Relaxed crystal structures

LaSeS (P21/c), relaxed in r2SCAN+rVV10:
{"group": "P2_1/c", "cell": {"a": 8.372, "b": 4.164, "c": 8.354, "beta": 90.13}, "sites": [["La", "4e", 0.2143, 0.2191, 0.3726], ["Se", "4e", 0.498, 0.6809, 0.3824], ["S", "4e", 0.1341, 0.7402, 0.1257]]}

TlNiS (P21/c), relaxed in r2SCAN+rVV10:
{"group": "P2_1/c", "cell": {"a": 6.108, "b": 6.221, "c": 7.49, "beta": 119.95}, "sites": [["Tl", "4e", 0.1428, 0.0935, 0.3634], ["Ni", "4e", 0.4605, 0.6475, 0.3868], ["S", "4e", 0.3649, 0.6485, 0.6292]]}

TlNiS (P4/nmm), relaxed in r2SCAN+rVV10:
{"group": "P4/nmm", "origin": 2, "cell": {"a": 3.797, "c": 8.078}, "sites": [["Ni", "2a", 0.75, 0.25, 0], ["S", "2c", 0.25, 0.25, 0.1524], ["Tl", "2c", 0.25, 0.25, 0.6567]]}

TlNiS (I41/a), relaxed in r2SCAN+rVV10:
{"group": "I4_1/a", "origin": 2, "cell": {"a": 5.384, "c": 32.135}, "sites": [["Tl", "16f", 0.2368, 0.0043, 0.338], ["Ni", "8e", 0, 0.25, 0.2659], ["Ni", "8e", 0, 0.25, 0.5158], ["S", "16f", 0.1909, 0.4995, 0.7848]]}

TlNiS (P21/c), relaxed in LDA:
{"group": "P2_1/c", "cell": {"a": 5.954, "b": 6.017, "c": 7.45, "beta": 120.74}, "sites": [["Tl", "4e", 0.1379, 0.0883, 0.3666], ["Ni", "4e", 0.4507, 0.6554, 0.3874], ["S", "4e", 0.3588, 0.6383, 0.6296]]}

TlNiS (I41/a), relaxed in LDA:
{"group": "I4_1/a", "origin": 2, "cell": {"a": 5.251, "c": 30.83}, "sites": [["Tl", "16f", 0.2276, 0.0078, 0.3407], ["Ni", "8e", 0, 0.25, 0.2662], ["Ni", "8e", 0, 0.25, 0.5165], ["S", "16f", 0.1852, 0.4988, 0.7846]]}
